Relaxed structures from a DFT study of interstitial Al at the 90° Shockley partial in Si (Fd-3m)

They can include metastable forms and reference structures, such as a clean host or a free molecule. Learned potentials proposed many of the starting structures, and made any amorphous part.

The defect in the dipole's cell (AlSi576, charge +1), relaxed in r2SCAN:
577
Lattice="18.8602 -18.9094 0.0129 21.0645 18.9094 -0.0214 0 0 15.3992" pbc="T T T"
Si 19.644 -16.15 0.019
Si 21.831 -15.349 0.02
Si 15.074 -12.996 0.015
Si 21.737 -12.993 0.014
Si 17.295 -12.202 0.017
Si 23.922 -12.166 0.012
Si 10.547 -9.87 0.017
Si 17.261 -9.837 0.013
Si 23.893 -9.826 0.008
Si 19.486 -9.053 0.011
Si 19.512 -6.694 0.012
Si 26.109 -6.717 0
Si 28.331 -5.993 0.023
Si 8.26 -5.885 0.01
Si 15.067 -5.898 0.005
Si 21.739 -5.904 0.008
Si 28.421 -3.644 0.039
Si 15.164 -3.532 0.004
Si 21.834 -3.546 0.009
Si 3.685 -2.758 0.02
Si 17.437 -2.757 0.004
Si 24.061 -2.75 0.001
Si 17.726 -0.407 0.011
Si 1.09 0.398 0.03
Si 20.25 2.749 0.004
Si 34.027 2.706 0.014
Si 7.34 2.79 0.002
Si 13.742 2.894 0.016
Si 29.319 3.418 0.041
Si 22.498 3.548 0.003
Si 15.95 3.605 0.006
Si 36.236 3.55 0.006
Si 29.355 5.821 0.02
Si 16.014 5.94 0.009
Si 22.612 5.906 0.002
Si 31.606 6.635 0
Si 18.224 6.71 0.002
Si 24.856 6.681 0.004
Si 24.891 9.047 0.002
Si 11.645 9.061 -0.01
Si 18.249 9.056 0.005
Si 13.85 9.823 0.025
Si 20.456 9.85 -0.001
Si 27.128 9.826 0.013
Si 20.425 12.205 -0.003
Si 27.104 12.203 0.001
Si 16.027 12.937 -0.007
Si 22.634 12.995 -0.005
Si 22.542 15.353 -0.006
Si 18.115 16.134 -0.008
Si 3.354 -0.398 0.082
Si 7.631 0.427 0.072
Si 13.833 12.158 0.057
Si 30.677 -2.924 0.177
Si 13.344 0.612 0.262
Si 31.343 -0.625 0.756
Si 11.132 0.617 1.255
Si 11.718 -3.426 1.806
Si 33.503 -0.588 1.76
Si 27.58 -0.416 1.837
Si 10.577 2.868 1.76
Si 16.332 -16.143 1.945
Si 18.532 -15.342 1.946
Si 18.426 -12.986 1.939
Si 25.025 -12.96 1.923
Si 13.902 -12.255 1.939
Si 20.633 -12.197 1.937
Si 13.893 -9.863 1.93
Si 20.597 -9.841 1.933
Si 27.188 -9.821 1.908
Si 16.133 -9.063 1.94
Si 29.409 -9.105 1.93
Si 9.431 -9.044 1.942
Si 22.806 -9.043 1.934
Si 29.408 -6.786 1.941
Si 16.163 -6.687 1.941
Si 22.83 -6.692 1.931
Si 9.435 -6.638 1.93
Si 18.409 -5.909 1.938
Si 25.047 -5.911 1.924
Si 11.686 -5.825 1.869
Si 25.136 -3.558 1.914
Si 4.837 -3.535 1.95
Si 18.509 -3.546 1.942
Si 20.757 -2.752 1.933
Si 27.363 -2.795 1.94
Si 14.054 -2.702 1.908
Si 21 -0.399 1.927
Si 23.252 0.406 1.89
Si 37.723 0.406 1.916
Si 23.599 2.748 1.922
Si 4.077 2.76 1.935
Si 16.961 2.756 1.937
Si 32.749 3.382 1.93
Si 19.187 3.548 1.933
Si 25.892 3.502 1.92
Si 6.228 3.607 1.905
Si 12.71 3.729 1.921
Si 32.726 5.799 1.921
Si 19.294 5.903 1.929
Si 25.981 5.876 1.921
Si 12.734 6.037 1.931
Si 14.949 6.738 1.934
Si 21.517 6.7 1.927
Si 8.343 6.766 1.863
Si 28.266 9.027 1.936
Si 14.955 9.065 1.946
Si 21.555 9.059 1.927
Si 17.155 9.845 1.93
Si 23.779 9.847 1.925
Si 17.124 12.187 1.931
Si 23.757 12.212 1.924
Si 19.314 12.988 1.924
Si 25.981 13.008 1.926
Si 19.221 15.338 1.919
Si 21.405 16.144 1.917
Si 21.092 18.503 1.926
Si 31.603 -6.022 2.024
Si 33.792 -2.906 1.956
Si 7.059 -2.707 1.957
Si 14.524 -0.373 2.009
Si 4.484 0.414 2.002
Si 16.74 0.402 1.961
Si 30.401 2.644 2.016
Si 28.246 6.626 1.957
Si 31.623 -3.699 2.146
Si 6.795 -0.34 2.107
Si 29.839 0.33 2.316
Si 11.23 -0.342 3.462
Si 9.467 3.682 3.696
Si 26.089 -9.07 3.839
Si 12.776 -9.033 3.847
Si 26.09 -6.742 3.849
Si 12.791 -6.633 3.825
Si 21.848 -3.55 3.847
Si 24.079 -2.761 3.842
Si 10.659 -2.649 3.754
Si 24.282 -0.407 3.812
Si 36.627 -0.413 3.814
Si 1.11 0.406 3.849
Si 26.498 0.388 3.772
Si 34.346 0.369 3.753
Si 34.004 2.721 3.839
Si 13.682 2.783 3.828
Si 22.509 3.548 3.848
Si 36.227 3.543 3.84
Si 22.622 5.91 3.848
Si 9.45 6.007 3.765
Si 24.869 6.689 3.844
Si 24.909 9.064 3.845
Si 27.147 12.252 3.846
Si 22.623 12.986 3.847
Si 22.524 15.342 3.843
Si 19.652 -16.145 3.871
Si 21.837 -15.341 3.871
Si 15.073 -13.003 3.86
Si 21.736 -12.991 3.863
Si 17.295 -12.209 3.862
Si 23.928 -12.194 3.857
Si 10.548 -9.872 3.862
Si 23.89 -9.851 3.855
Si 17.265 -9.845 3.859
Si 19.489 -9.059 3.858
Si 19.519 -6.7 3.856
Si 28.305 -6.04 3.852
Si 15.052 -5.871 3.864
Si 21.744 -5.905 3.855
Si 8.323 -5.805 3.864
Si 28.332 -3.731 3.861
Si 34.849 -3.624 3.904
Si 15.123 -3.494 3.87
Si 8.311 -3.389 3.855
Si 3.659 -2.767 3.866
Si 17.414 -2.743 3.868
Si 3.34 -0.406 3.871
Si 17.703 -0.393 3.928
Si 13.426 0.425 3.901
Si 19.966 0.401 3.883
Si 26.986 2.71 3.867
Si 20.26 2.751 3.857
Si 7.294 2.892 3.857
Si 15.898 3.554 3.857
Si 29.359 5.817 3.907
Si 15.991 5.906 3.859
Si 31.61 6.632 3.853
Si 18.205 6.689 3.853
Si 11.643 6.769 3.853
Si 18.238 9.038 3.852
Si 11.641 9.088 3.863
Si 13.859 9.81 3.88
Si 20.445 9.839 3.852
Si 27.149 9.859 3.853
Si 13.849 12.131 3.916
Si 20.417 12.194 3.85
Si 16.03 12.945 3.869
Si 18.133 16.144 3.851
Si 30.466 -2.875 4.041
Si 29.33 3.413 3.968
Si 7.704 0.602 4.124
Si 29.908 -0.626 4.531
Si 9.906 0.607 5.125
Si 27.689 -0.617 5.501
Si 10.444 2.851 5.628
Si 11.708 -3.436 5.739
Si 33.434 -0.435 5.73
Si 37.735 0.404 5.73
Si 8.356 6.749 5.714
Si 16.311 -16.15 5.793
Si 18.517 -15.352 5.795
Si 18.418 -12.994 5.791
Si 25.023 -12.944 5.796
Si 13.944 -12.203 5.784
Si 20.626 -12.206 5.789
Si 20.588 -9.85 5.786
Si 13.916 -9.828 5.771
Si 27.194 -9.827 5.76
Si 22.796 -9.059 5.78
Si 29.398 -9.064 5.794
Si 9.43 -9.049 5.788
Si 16.152 -9.046 5.782
Si 16.18 -6.68 5.778
Si 22.815 -6.713 5.781
Si 29.397 -6.741 5.801
Si 9.434 -6.647 5.785
Si 31.604 -6.007 5.844
Si 18.425 -5.905 5.781
Si 25.026 -5.943 5.775
Si 11.68 -5.833 5.763
Si 4.822 -3.552 5.782
Si 25.087 -3.608 5.776
Si 18.531 -3.547 5.777
Si 27.295 -2.897 5.765
Si 20.782 -2.751 5.776
Si 33.715 -2.798 5.79
Si 7.03 -2.709 5.771
Si 14.014 -2.696 5.819
Si 21.058 -0.401 5.785
Si 4.32 0.408 5.824
Si 16.573 0.409 5.848
Si 23.299 0.406 5.766
Si 16.947 2.75 5.785
Si 4.081 2.772 5.784
Si 23.595 2.756 5.775
Si 19.18 3.542 5.778
Si 25.87 3.53 5.775
Si 32.865 3.516 5.791
Si 6.237 3.63 5.801
Si 12.656 3.583 5.755
Si 12.702 5.928 5.764
Si 19.291 5.9 5.778
Si 25.971 5.896 5.774
Si 32.787 5.887 5.776
Si 14.914 6.694 5.785
Si 21.518 6.692 5.774
Si 28.228 6.663 5.802
Si 14.939 9.033 5.802
Si 28.259 9.048 5.782
Si 21.554 9.052 5.774
Si 17.146 9.813 5.78
Si 23.779 9.837 5.772
Si 17.128 12.153 5.781
Si 23.752 12.201 5.769
Si 19.312 12.985 5.776
Si 25.974 12.992 5.77
Si 19.231 15.342 5.778
Si 21.416 16.147 5.774
Si 21.128 18.511 5.756
Si 31.59 -3.686 5.904
Si 6.528 -0.375 5.884
Si 14.254 -0.334 5.948
Si 30.641 2.682 5.881
Si 31.248 0.378 6.151
Si 9.813 -0.374 7.309
Si 26.767 0.337 7.513
Si 10.408 -2.682 7.596
Si 24.445 -0.409 7.634
Si 34.527 0.374 7.619
Si 9.464 3.677 7.587
Si 9.441 6 7.641
Si 19.646 -16.148 7.722
Si 21.833 -15.346 7.721
Si 15.075 -12.993 7.715
Si 21.74 -12.989 7.714
Si 17.296 -12.2 7.717
Si 23.925 -12.16 7.713
Si 10.55 -9.862 7.716
Si 17.263 -9.835 7.713
Si 23.899 -9.818 7.708
Si 12.786 -9.051 7.698
Si 19.489 -9.051 7.711
Si 26.106 -9.037 7.685
Si 12.814 -6.666 7.675
Si 19.518 -6.691 7.711
Si 26.127 -6.697 7.699
Si 8.26 -5.885 7.71
Si 15.07 -5.896 7.705
Si 21.746 -5.901 7.707
Si 28.339 -5.929 7.721
Si 28.387 -3.584 7.728
Si 34.815 -3.635 7.692
Si 8.186 -3.511 7.699
Si 15.168 -3.53 7.703
Si 21.85 -3.542 7.707
Si 3.688 -2.758 7.723
Si 17.442 -2.756 7.703
Si 24.084 -2.75 7.697
Si 17.731 -0.406 7.709
Si 36.736 -0.411 7.67
Si 1.097 0.4 7.742
Si 19.969 0.399 7.688
Si 20.254 2.749 7.703
Si 27.025 2.697 7.658
Si 34.023 2.709 7.716
Si 7.34 2.79 7.702
Si 13.74 2.893 7.716
Si 29.332 3.441 7.733
Si 22.504 3.546 7.701
Si 15.948 3.606 7.707
Si 36.232 3.553 7.707
Si 29.362 5.835 7.714
Si 16.013 5.94 7.71
Si 22.615 5.904 7.701
Si 31.61 6.647 7.698
Si 11.644 6.742 7.683
Si 18.223 6.711 7.704
Si 24.858 6.682 7.7
Si 24.892 9.048 7.7
Si 11.642 9.065 7.691
Si 18.249 9.056 7.708
Si 13.848 9.824 7.726
Si 20.456 9.85 7.7
Si 27.129 9.825 7.711
Si 20.426 12.204 7.7
Si 27.105 12.202 7.7
Si 16.023 12.94 7.693
Si 22.634 12.995 7.697
Si 22.546 15.353 7.698
Si 18.111 16.134 7.694
Si 3.359 -0.398 7.787
Si 7.63 0.427 7.771
Si 13.829 12.156 7.759
Si 30.601 -2.853 7.855
Si 13.34 0.612 7.962
Si 31.151 -0.608 8.329
Si 11.129 0.617 8.955
Si 33.341 -0.604 9.37
Si 11.719 -3.425 9.505
Si 10.575 2.868 9.46
Si 16.328 -16.145 9.645
Si 18.529 -15.343 9.646
Si 18.425 -12.987 9.639
Si 25.025 -12.958 9.623
Si 13.9 -12.252 9.638
Si 20.632 -12.197 9.637
Si 13.894 -9.861 9.63
Si 20.598 -9.841 9.633
Si 27.186 -9.818 9.607
Si 16.133 -9.061 9.639
Si 29.402 -9.092 9.627
Si 9.431 -9.042 9.643
Si 22.806 -9.041 9.634
Si 29.398 -6.771 9.634
Si 16.166 -6.686 9.641
Si 22.833 -6.691 9.631
Si 9.435 -6.638 9.63
Si 18.413 -5.907 9.637
Si 25.049 -5.907 9.624
Si 11.687 -5.824 9.569
Si 25.14 -3.555 9.624
Si 18.517 -3.544 9.64
Si 33.751 -2.894 9.632
Si 20.769 -2.751 9.63
Si 14.055 -2.702 9.607
Si 21.031 -0.399 9.607
Si 27.62 -0.422 9.551
Si 23.301 0.394 9.553
Si 37.712 0.404 9.623
Si 23.614 2.743 9.614
Si 4.079 2.761 9.635
Si 16.962 2.756 9.635
Si 32.74 3.391 9.629
Si 19.187 3.548 9.629
Si 25.907 3.501 9.602
Si 6.229 3.609 9.606
Si 12.709 3.729 9.62
Si 32.724 5.805 9.619
Si 19.295 5.902 9.628
Si 25.985 5.875 9.613
Si 12.734 6.036 9.629
Si 14.948 6.738 9.635
Si 21.518 6.699 9.625
Si 8.342 6.769 9.562
Si 28.268 9.028 9.636
Si 14.954 9.065 9.645
Si 21.556 9.058 9.626
Si 17.153 9.847 9.63
Si 23.781 9.846 9.624
Si 17.12 12.189 9.63
Si 23.758 12.211 9.624
Si 19.312 12.989 9.625
Si 25.982 13.006 9.626
Si 19.218 15.339 9.617
Si 21.403 16.144 9.618
Si 21.085 18.502 9.631
Si 31.592 -6.012 9.721
Si 4.839 -3.537 9.651
Si 27.354 -2.778 9.653
Si 7.061 -2.707 9.658
Si 14.522 -0.374 9.706
Si 4.488 0.415 9.704
Si 16.738 0.402 9.655
Si 30.39 2.663 9.714
Si 28.25 6.628 9.655
Si 31.578 -3.687 9.787
Si 6.798 -0.34 9.809
Si 29.823 0.362 9.964
Si 11.231 -0.342 11.162
Si 34.247 0.337 11.39
Si 26.471 0.416 11.394
Si 9.468 3.683 11.395
Si 26.088 -9.067 11.539
Si 12.776 -9.033 11.547
Si 12.791 -6.633 11.524
Si 24.081 -2.758 11.548
Si 10.659 -2.65 11.454
Si 24.27 -0.402 11.514
Si 36.567 -0.418 11.493
Si 1.111 0.406 11.547
Si 33.987 2.703 11.53
Si 13.683 2.782 11.526
Si 22.512 3.546 11.536
Si 36.212 3.531 11.538
Si 22.624 5.908 11.543
Si 9.449 6.007 11.463
Si 24.871 6.687 11.537
Si 24.91 9.062 11.543
Si 20.416 12.194 11.548
Si 27.148 12.25 11.547
Si 22.623 12.985 11.546
Si 22.523 15.341 11.542
Si 18.117 16.146 11.541
Si 19.652 -16.145 11.57
Si 21.836 -15.341 11.571
Si 15.065 -13.012 11.559
Si 21.736 -12.991 11.562
Si 17.289 -12.214 11.562
Si 23.927 -12.193 11.557
Si 10.547 -9.872 11.563
Si 17.262 -9.849 11.559
Si 23.89 -9.85 11.555
Si 19.487 -9.061 11.558
Si 19.519 -6.701 11.556
Si 26.09 -6.738 11.55
Si 28.303 -6.033 11.556
Si 15.052 -5.871 11.563
Si 21.743 -5.904 11.554
Si 8.323 -5.805 11.564
Si 28.328 -3.721 11.565
Si 34.828 -3.614 11.577
Si 15.124 -3.494 11.568
Si 21.85 -3.549 11.553
Si 8.312 -3.39 11.555
Si 3.659 -2.768 11.565
Si 17.416 -2.744 11.564
Si 3.341 -0.407 11.57
Si 17.707 -0.394 11.616
Si 13.427 0.425 11.599
Si 19.972 0.399 11.56
Si 20.263 2.749 11.55
Si 26.981 2.724 11.565
Si 7.295 2.892 11.557
Si 15.898 3.554 11.555
Si 29.357 5.82 11.612
Si 15.991 5.906 11.558
Si 31.608 6.633 11.553
Si 18.206 6.689 11.551
Si 11.642 6.77 11.55
Si 18.238 9.039 11.551
Si 11.639 9.089 11.555
Si 13.856 9.813 11.577
Si 20.445 9.838 11.551
Si 27.15 9.857 11.553
Si 13.843 12.136 11.607
Si 16.022 12.954 11.564
Si 30.46 -2.854 11.715
Si 29.326 3.418 11.67
Si 7.707 0.603 11.824
Si 29.885 -0.592 12.172
Si 9.908 0.608 12.825
Si 27.591 -0.588 13.171
Si 10.445 2.852 13.328
Si 11.709 -3.436 13.438
Si 33.406 -0.449 13.426
Si 23.257 0.416 13.447
Si 37.71 0.398 13.403
Si 8.356 6.745 13.413
Si 21.113 18.509 13.443
Si 16.306 -16.154 13.486
Si 18.513 -15.355 13.492
Si 18.415 -12.997 13.489
Si 25.022 -12.946 13.495
Si 13.938 -12.212 13.484
Si 20.623 -12.208 13.488
Si 20.586 -9.852 13.486
Si 13.912 -9.835 13.47
Si 27.192 -9.832 13.457
Si 9.429 -9.05 13.489
Si 16.148 -9.051 13.481
Si 22.794 -9.061 13.48
Si 29.4 -9.075 13.49
Si 29.398 -6.755 13.493
Si 16.177 -6.683 13.477
Si 22.81 -6.714 13.482
Si 9.434 -6.648 13.486
Si 31.601 -6.011 13.541
Si 18.421 -5.908 13.48
Si 25.022 -5.945 13.476
Si 11.68 -5.834 13.463
Si 4.822 -3.553 13.48
Si 25.084 -3.608 13.489
Si 18.525 -3.549 13.477
Si 27.3 -2.896 13.485
Si 20.773 -2.752 13.475
Si 33.719 -2.806 13.486
Si 7.03 -2.71 13.471
Si 14.015 -2.696 13.517
Si 21.032 -0.401 13.477
Si 4.322 0.407 13.522
Si 16.579 0.408 13.543
Si 16.949 2.749 13.483
Si 4.081 2.772 13.483
Si 23.583 2.76 13.473
Si 19.183 3.54 13.474
Si 25.855 3.537 13.468
Si 32.859 3.499 13.488
Si 6.237 3.629 13.5
Si 12.658 3.584 13.454
Si 12.703 5.929 13.461
Si 19.292 5.899 13.475
Si 25.966 5.901 13.474
Si 32.78 5.875 13.475
Si 14.915 6.695 13.484
Si 21.519 6.69 13.471
Si 28.226 6.66 13.506
Si 14.938 9.035 13.499
Si 28.258 9.047 13.486
Si 21.555 9.05 13.473
Si 17.145 9.816 13.477
Si 23.78 9.834 13.47
Si 17.125 12.158 13.473
Si 23.752 12.199 13.468
Si 19.31 12.987 13.472
Si 25.974 12.992 13.47
Si 19.222 15.343 13.467
Si 21.41 16.146 13.468
Si 31.595 -3.688 13.565
Si 6.529 -0.375 13.583
Si 14.258 -0.334 13.645
Si 30.63 2.67 13.591
Si 31.205 0.35 13.888
Si 9.814 -0.374 15.009
Al 29.065 -0.911 15.151
Si 26.584 0.378 15.212
Si 10.408 -2.682 15.296
Si 34.536 0.372 15.3
Si 9.464 3.676 15.287
Si 9.441 5.998 15.341
Si 12.783 -9.056 15.397
Si 26.101 -9.052 15.384
Si 12.812 -6.67 15.374
Si 34.82 -3.637 15.391
Si 8.186 -3.511 15.398
Si 24.32 -0.396 15.354
Si 36.744 -0.411 15.359
Si 19.962 0.4 15.391
Si 26.986 2.713 15.366
Si 11.646 6.739 15.382
